Relaxed surfaces of CaAu3Sn2 (C2/m)

Miller indices refer to the conventional cell with roughly a = 17.2 Å, b = 4.8 Å, c = 6.9 Å, beta = 103.9°. A slab's termination, or an adsorbate's site, needn't be the most stable one. Unless it was free, the lattice is the bulk crystal's, which may come from another functional.

A (201) slab (18 Au, 6 Ca and 12 Sn atoms), relaxed in r2SCAN:
36
Lattice="4.6794 0 0 2.3397 12.319 0 0 0 27.5861" pbc="T T F"
Sn 4.675 0.121 7.166
Sn 2.332 7.112 7.684
Au 4.672 8.378 7.735
Au 2.337 1.282 7.985
Au 2.334 9.967 8.226
Ca 4.673 4.844 8.604
Au 4.677 1.944 9.395
Ca 4.673 11.194 9.696
Au 2.332 5.806 10.249
Sn 2.338 2.937 10.511
Au 4.67 7.635 10.511
Sn 2.33 8.948 10.894
Sn 4.677 5.298 12.071
Au 2.34 0.671 12.249
Au 4.678 2.493 12.432
Sn 2.341 11.642 12.523
Au 2.339 6.924 12.967
Ca 4.68 9.304 13.44
Ca 2.339 3.888 14.146
Au 4.68 6.269 14.619
Sn 4.678 1.55 15.063
Au 2.341 10.699 15.154
Au 2.339 0.203 15.337
Sn 2.342 7.895 15.515
Sn 4.689 4.244 16.692
Au 2.35 5.558 17.075
Sn 4.681 10.255 17.075
Au 4.687 7.386 17.338
Ca 2.346 1.998 17.89
Au 2.342 11.248 18.191
Ca 2.346 8.348 18.982
Au 4.685 3.225 19.36
Au 4.683 11.911 19.601
Au 2.347 4.814 19.852
Sn 4.687 6.08 19.902
Sn 4.684 0.752 20.42

A (101) slab (24 Au, 8 Ca and 16 Sn atoms), relaxed in r2SCAN with the first 24 atoms held:
48
Lattice="4.6794 0 0 0 20.0706 0 0 0 27.8352" pbc="T T F"
Sn 2.34 0.818 11.63
Au 0 12.531 11.78
Au 2.34 3.636 11.85
Sn 0 16.925 12.204
Ca 0 9.134 12.31
Au 0 5.497 12.514
Au 2.34 18.226 12.496
Ca 2.34 14.59 12.7
Sn 2.34 6.799 12.806
Au 0 0.017 13.16
Au 2.34 11.192 13.23
Sn 0 2.835 13.381
Sn 0 12.808 14.455
Au 2.34 4.451 14.605
Au 0 15.626 14.675
Sn 2.34 8.845 15.029
Ca 2.34 1.054 15.135
Au 0 10.146 15.321
Au 2.34 17.488 15.339
Ca 0 6.51 15.525
Sn 0 18.789 15.631
Au 2.34 12.008 15.985
Au 0 3.112 16.055
Sn 2.34 14.826 16.206
Sn 0 19.814 7.41
Au 0 17.161 8.054
Au 2.34 0.371 8.685
Sn 2.34 5.461 9.537
Ca 2.34 17.524 9.669
Au 0 6.71 9.848
Sn 0 14.989 9.822
Ca 0 3.09 9.876
Au 2.34 13.659 9.993
Au 0 0.118 10.251
Au 2.34 8.285 10.373
Sn 2.34 10.995 10.532
Sn 2.34 4.649 17.304
Au 2.34 7.359 17.462
Au 0 15.526 17.584
Au 2.34 1.984 17.843
Sn 0 0.654 18.013
Au 0 8.933 17.987
Ca 0 12.553 17.959
Ca 2.34 18.19 18.166
Sn 2.34 10.183 18.299
Au 2.34 15.272 19.15
Au 0 18.553 19.781
Sn 0 15.9 20.425
